Relaxed surfaces of Ga2Al3O8 (C2/m)

Miller indices refer to the conventional cell with roughly a = 9.8 Å, b = 5.8 Å, c = 5.0 Å, beta = 111.5°. A slab's termination, or an adsorbate's site, needn't be the most stable one. Unless it was free, the lattice is the bulk crystal's, which may come from another functional.

A (111) slab (12 Al, 8 Ga and 32 O atoms, net moment 3.9 μB), relaxed in r2SCAN:
52
Lattice="5.6439 0 0 1.3201 7.4054 0 0 0 25.4301" pbc="T T F"
O 1.289 3.915 7.111
O 4.43 3.931 7.057
Al 5.656 2.643 7.595
O 1.236 1.293 7.69
O 4.423 1.306 7.762
Al 5.623 0.012 8.329
O 5.865 5.904 8.342
Ga 2.817 1.597 8.641
O 2.695 6.049 8.628
Ga 4.274 4.926 8.703
Al 1.457 4.624 8.857
O 2.865 3.446 9.246
O 5.741 3.364 9.294
O 0.145 0.435 10.055
O 2.831 0.529 10.129
Al 2.833 6.684 10.503
O 1.584 5.186 10.746
O 4.153 5.241 10.652
Ga 5.78 2.136 10.759
Al 2.868 3.861 11.25
O 1.721 2.479 11.565
O 4.216 2.559 11.646
Ga 5.676 5.612 11.733
Al 2.938 1.094 11.906
O 2.982 7.177 12.254
O 5.593 7.295 12.428
O 3.067 4.36 13.002
O 5.678 4.478 13.176
Al 4.402 3.157 13.524
Ga 2.983 6.044 13.697
O 3.123 1.691 13.784
O 5.618 1.771 13.865
Al 4.471 0.389 14.18
Ga 1.56 2.114 14.671
O 1.431 6.47 14.684
O 4.507 6.415 14.778
Al 5.826 4.972 14.927
O 4.508 3.721 15.301
O 1.55 3.815 15.376
O 1.598 0.886 16.136
O 4.474 0.804 16.184
Al 1.559 7.031 16.573
Ga 4.385 6.73 16.727
Ga 4.523 2.654 16.79
O 5.964 5.606 16.802
Al 1.716 4.238 17.101
O 2.794 5.752 17.088
O 2.917 2.944 17.668
O 6.103 2.958 17.74
Al 1.683 1.607 17.835
O 0.407 0.335 18.319
O 2.909 0.32 18.373

A (20-1) slab (9 Al, 6 Ga and 24 O atoms, net moment 3 μB), relaxed in r2SCAN with the first 13 atoms held:
39
Lattice="5.7081 0 0 -2.854 5.4797 0 0 0 25.0567" pbc="T T F"
Ga 2.854 1.399 11.013
O -1.505 4.179 11.781
O 1.505 4.179 11.781
Al 0 0 11.928
O 1.349 1.301 12.075
O 4.359 1.301 12.075
Ga 0 4.081 12.843
O 0 0.11 13.856
O 2.854 0.121 13.909
Al 1.481 1.383 13.95
Al 4.227 1.383 13.95
O 2.854 2.645 13.991
O 0 2.657 14.044
O 1.616 1.394 7.724
O 4.092 1.394 7.724
Ga 0 5.376 7.897
Al 2.854 2.794 7.957
O -1.484 4.089 8.028
O 1.484 4.089 8.028
Ga 0 1.351 8.678
O 0 2.831 9.824
O 2.854 2.826 9.825
O 0 5.37 9.854
Al -1.398 4.06 9.954
Al 1.398 4.06 9.954
O 2.854 5.398 9.978
Ga 2.854 4.154 15.011
O 1.371 1.491 15.853
O 4.337 1.491 15.853
Al 0 2.758 16.007
O -1.365 4.096 16.059
O 1.365 4.096 16.059
Ga 2.854 1.395 16.995
O 0 2.965 17.882
Al -1.381 4.152 17.876
Al 1.381 4.152 17.876
O 2.854 2.944 18.073
O 0 5.4 18.076
O 2.854 5.047 18.476

A (100) slab (9 Al, 6 Ga and 24 O atoms, net moment 3 μB), relaxed in r2SCAN:
39
Lattice="4.899 0 0 0 5.7081 0 0 0 26.3273" pbc="T T F"
Ga 3.053 0 7.37
O 1.277 0 7.501
O 3.91 1.547 7.566
O 3.91 4.161 7.566
O 1.417 2.854 7.736
Al 0.601 1.404 8.556
Al 3.035 2.854 8.604
Al 0.601 4.304 8.556
O 4.728 0 9.564
O 2.191 1.471 9.619
O 4.675 2.854 9.627
O 2.191 4.237 9.619
Ga 3.035 0 10.339
Ga 0.025 2.854 11.462
O 3.195 2.854 12.146
O 3.247 0 12.178
O 0.848 1.353 12.167
O 0.848 4.355 12.167
Al 0 0 13.164
Al 2.449 1.49 13.164
Al 2.449 4.218 13.164
O 1.652 0 14.149
O 4.051 1.353 14.16
O 1.704 2.854 14.181
O 4.051 4.355 14.16
Ga 4.874 2.854 14.866
Ga 1.864 0 15.988
O 2.708 1.471 16.708
O 0.224 2.854 16.7
O 2.708 4.237 16.708
O 0.171 0 16.764
Al 1.864 2.854 17.723
Al 4.298 1.404 17.771
Al 4.298 4.304 17.771
O 3.482 2.854 18.592
O 3.622 0 18.827
O 0.989 1.547 18.761
O 0.989 4.161 18.761
Ga 1.846 0 18.957
